Relaxed structures: P-3m1 BaMg2As2(0001) on Fm-3m CaF2(111)

3 cells of BaMg2As2(0001) on 4 of CaF2(111), with [01-10] along [10-1]; the film is strained by −0.8% and −0.8% in the plane and +0.5% along its normal. The learned potential PET-MAD placed the film on the substrate, for up to three pairs of terminations. DFT then relaxed up to 6 Å on each side of the interface, with the rest of the substrate held and the rest of the film rigid, and the same atoms of each slab alone.

The interface (18 As, 9 Ba, 24 Ca, 48 F and 18 Mg atoms), relaxed in r2SCAN+rVV10:
117
Lattice="7.6747 0 0 -3.8374 6.6465 0 0 0 53.76" pbc="T T F"
F 0.004 0.002 6.55
F 3.842 0.002 6.55
F -1.914 3.325 6.55
F 1.923 3.325 6.55
Ca 1.921 1.106 7.359
Ca 5.758 1.106 7.359
Ca 0.002 4.429 7.359
Ca 3.839 4.429 7.359
F 0.004 2.216 8.15
F 3.842 2.216 8.15
F -1.914 5.539 8.15
F 1.923 5.539 8.15
F 1.919 1.107 9.692
F 5.756 1.107 9.692
F 0 4.431 9.692
F 3.838 4.431 9.692
Ca -0.004 2.215 10.476
Ca 3.834 2.215 10.476
Ca -1.922 5.538 10.476
Ca 1.915 5.538 10.476
F 1.919 3.322 11.265
F 5.756 3.322 11.265
F 0 6.645 11.265
F 3.838 6.645 11.265
F 0 2.216 12.836
F 3.837 2.216 12.836
F -1.919 5.539 12.836
F 1.919 5.539 12.836
Ca 0 0 13.619
Ca 3.837 0 13.619
Ca -1.919 3.323 13.619
Ca 1.919 3.323 13.619
F 1.919 1.108 14.402
F 5.756 1.108 14.402
F 0 4.431 14.402
F 3.837 4.431 14.402
F 0 0 15.969
F 3.837 0 15.969
F -1.919 3.323 15.969
F 1.919 3.323 15.969
Ca 1.919 1.108 16.752
Ca 5.756 1.108 16.752
Ca 0 4.431 16.752
Ca 3.837 4.431 16.752
F 0 2.216 17.536
F 3.837 2.216 17.536
F -1.919 5.539 17.536
F 1.919 5.539 17.536
F 1.94 1.125 19.1
F 5.731 1.126 19.095
F -0.005 4.427 19.097
F 3.847 4.399 19.09
Ca 0 2.205 19.873
Ca 3.838 2.216 19.892
Ca -1.931 5.543 19.865
Ca 1.928 5.544 19.866
F 3.825 6.635 20.552
F -1.914 3.313 20.724
F 1.934 3.353 20.689
F -0.007 6.639 20.683
F 0.14 2.049 22.144
F -2.071 5.576 22.161
F 1.997 5.668 22.19
F 3.82 2.198 22.306
Ca 1.812 3.217 23.001
Ca 5.625 3.516 23.035
Ca 0.131 6.606 22.984
Ca -0.003 0.019 23.061
F -0.03 4.414 23.421
F 6.077 1.529 23.936
F 3.453 4.465 23.913
F 2.097 0.683 23.963
Mg 2.488 0.122 25.888
Mg 6.414 2.096 25.875
Mg 2.757 4.479 25.881
As 1.297 2.34 26.53
As -2.408 4.426 26.528
As 1.259 6.579 26.486
Ba 0.043 0.018 28.696
Ba 3.888 2.229 28.687
Ba 0.049 4.453 28.725
As 2.606 0.017 30.824
As -1.231 2.233 30.824
As 2.606 4.449 30.824
Mg 5.163 0.016 31.625
Mg 1.326 2.232 31.625
Mg -2.511 4.447 31.625
Mg 2.603 0.016 33.526
Mg -1.234 2.232 33.526
Mg 2.603 4.447 33.526
As 5.163 0.016 34.328
As 1.325 2.232 34.328
As -2.512 4.447 34.328
Ba 0.047 0.017 36.462
Ba 3.884 2.232 36.462
Ba 0.047 4.448 36.462
As 2.606 0.017 38.595
As -1.231 2.233 38.595
As 2.606 4.449 38.595
Mg 5.163 0.016 39.396
Mg 1.326 2.232 39.396
Mg -2.511 4.447 39.396
Mg 2.603 0.016 41.298
Mg -1.234 2.232 41.298
Mg 2.603 4.447 41.298
As 5.163 0.016 42.099
As 1.325 2.232 42.099
As -2.512 4.447 42.099
Ba 0.048 0.021 44.22
Ba 3.885 2.236 44.22
Ba 0.048 4.452 44.22
As 2.601 0.015 46.427
As -1.237 2.23 46.427
As 2.601 4.446 46.427
Mg 5.157 0.015 47.021
Mg 1.32 2.231 47.021
Mg -2.517 4.446 47.021

The strained slab of P-3m1 BaMg2As2(0001) alone (18 As, 9 Ba and 18 Mg atoms), relaxed in r2SCAN+rVV10:
45
Lattice="7.6747 0 0 -3.8374 6.6465 0 0 0 34.56" pbc="T T F"
Mg -1.226 2.211 6.725
Mg 2.61 4.421 6.722
Mg -1.227 6.638 6.723
As 1.332 2.205 7.32
As -2.506 4.419 7.317
As 1.332 6.636 7.322
Ba 3.891 2.207 9.521
Ba 0.053 4.424 9.525
Ba -3.784 6.639 9.521
As -1.225 2.209 11.642
As 2.612 4.425 11.642
As -1.225 6.64 11.642
Mg 1.332 2.208 12.442
Mg -2.505 4.423 12.442
Mg 1.332 6.639 12.442
Mg -1.228 2.208 14.344
Mg 2.61 4.423 14.344
Mg -1.228 6.638 14.344
As 1.332 2.208 15.145
As -2.506 4.423 15.145
As 1.332 6.639 15.145
Ba 3.89 2.208 17.279
Ba 0.053 4.424 17.279
Ba -3.784 6.639 17.279
As -1.225 2.209 19.413
As 2.612 4.425 19.413
As -1.225 6.64 19.413
Mg 1.332 2.208 20.213
Mg -2.505 4.423 20.213
Mg 1.332 6.639 20.213
Mg -1.228 2.208 22.115
Mg 2.61 4.423 22.115
Mg -1.228 6.638 22.115
As 1.332 2.208 22.917
As -2.506 4.423 22.917
As 1.332 6.639 22.917
Ba 3.891 2.212 25.037
Ba 0.054 4.428 25.037
Ba -3.783 6.643 25.037
As -1.231 2.206 27.244
As 2.607 4.422 27.244
As -1.231 6.637 27.244
Mg 1.326 2.207 27.838
Mg -2.511 4.422 27.838
Mg 1.326 6.638 27.838
